Relaxed structures: R-3m Bi(0001) on Fm-3m CaF2(111)

3 cells of Bi(0001) on 4 of CaF2(111), with [1-100] along [10-1]; the film is strained by −2.1% and −2.1% in the plane and +3.1% along its normal. The learned potential PET-MAD placed the film on the substrate, for up to three pairs of terminations. DFT then relaxed up to 6 Å on each side of the interface, with the rest of the substrate held and the rest of the film rigid, and the same atoms of each slab alone.

The interface (Bi18Ca24F48), relaxed in r2SCAN+rVV10:
90
Lattice="7.6747 0 0 -3.8374 6.6465 0 0 0 44.8" pbc="T T F"
F 0.004 0.002 7.287
F 3.842 0.002 7.287
F -1.914 3.325 7.287
F 1.923 3.325 7.287
Ca 1.921 1.106 8.096
Ca 5.758 1.106 8.096
Ca 0.002 4.429 8.096
Ca 3.839 4.429 8.096
F 0.004 2.216 8.886
F 3.842 2.216 8.886
F -1.914 5.539 8.886
F 1.923 5.539 8.886
F 1.919 1.107 10.429
F 5.756 1.107 10.429
F 0 4.431 10.429
F 3.838 4.431 10.429
Ca -0.004 2.215 11.213
Ca 3.834 2.215 11.213
Ca -1.922 5.538 11.213
Ca 1.915 5.538 11.213
F 1.919 3.322 12.001
F 5.756 3.322 12.001
F 0 6.645 12.001
F 3.838 6.645 12.001
F 0 2.216 13.572
F 3.837 2.216 13.572
F -1.919 5.539 13.572
F 1.919 5.539 13.572
Ca 0 0 14.356
Ca 3.837 0 14.356
Ca -1.919 3.323 14.356
Ca 1.919 3.323 14.356
F 1.919 1.108 15.139
F 5.756 1.108 15.139
F 0 4.431 15.139
F 3.837 4.431 15.139
F 0 0 16.706
F 3.837 0 16.706
F -1.919 3.323 16.706
F 1.919 3.323 16.706
Ca 1.919 1.108 17.489
Ca 5.756 1.108 17.489
Ca 0 4.431 17.489
Ca 3.837 4.431 17.489
F 0 2.216 18.272
F 3.837 2.216 18.272
F -1.919 5.539 18.272
F 1.919 5.539 18.272
F 1.918 1.109 19.836
F 5.755 1.109 19.838
F -0.001 4.432 19.837
F 3.838 4.432 19.837
Ca 0.001 2.218 20.616
Ca 3.835 2.215 20.619
Ca -1.919 5.541 20.616
Ca 1.917 5.54 20.621
F -0.002 0.003 21.405
F -1.919 3.324 21.404
F 1.921 3.326 21.404
F -0.003 6.646 21.405
F 0.01 2.223 22.945
F -1.924 5.543 22.947
F 3.833 2.209 22.952
F 1.912 5.543 22.955
Ca 0.004 0.003 23.732
Ca 3.834 0.003 23.746
Ca -1.919 3.329 23.724
Ca 1.91 3.321 23.744
F 1.918 1.099 24.546
F 5.785 1.127 24.508
F -0.018 4.445 24.531
F 3.819 4.419 24.51
Bi 4.739 0.667 27.494
Bi 0.927 2.944 27.473
Bi -2.858 5.122 27.48
Bi -0.339 0.698 29.085
Bi 3.488 2.916 29.109
Bi -0.342 5.117 29.175
Bi 2.218 0.709 31.677
Bi -1.618 2.919 31.678
Bi 2.223 5.138 31.678
Bi 4.778 0.705 33.319
Bi 0.94 2.921 33.319
Bi -2.897 5.136 33.319
Bi -0.342 0.703 35.9
Bi 3.495 2.918 35.9
Bi -0.342 5.133 35.9
Bi 2.217 0.704 37.543
Bi -1.62 2.919 37.543
Bi 2.217 5.135 37.543

The strained slab of R-3m Bi(0001) alone (Bi18), relaxed in r2SCAN+rVV10:
18
Lattice="7.6747 0 0 -3.8374 6.6465 0 0 0 24" pbc="T T F"
Bi 4.765 0.721 6.954
Bi 0.927 2.937 6.954
Bi -2.91 5.152 6.954
Bi -0.351 0.723 8.602
Bi 3.487 2.938 8.602
Bi -0.351 5.154 8.602
Bi 2.205 0.71 11.187
Bi -1.632 2.926 11.187
Bi 2.205 5.141 11.187
Bi 4.764 0.713 12.822
Bi 0.927 2.929 12.822
Bi -2.91 5.144 12.822
Bi -0.356 0.711 15.402
Bi 3.482 2.926 15.402
Bi -0.356 5.142 15.402
Bi 2.204 0.712 17.046
Bi -1.633 2.927 17.046
Bi 2.204 5.143 17.046
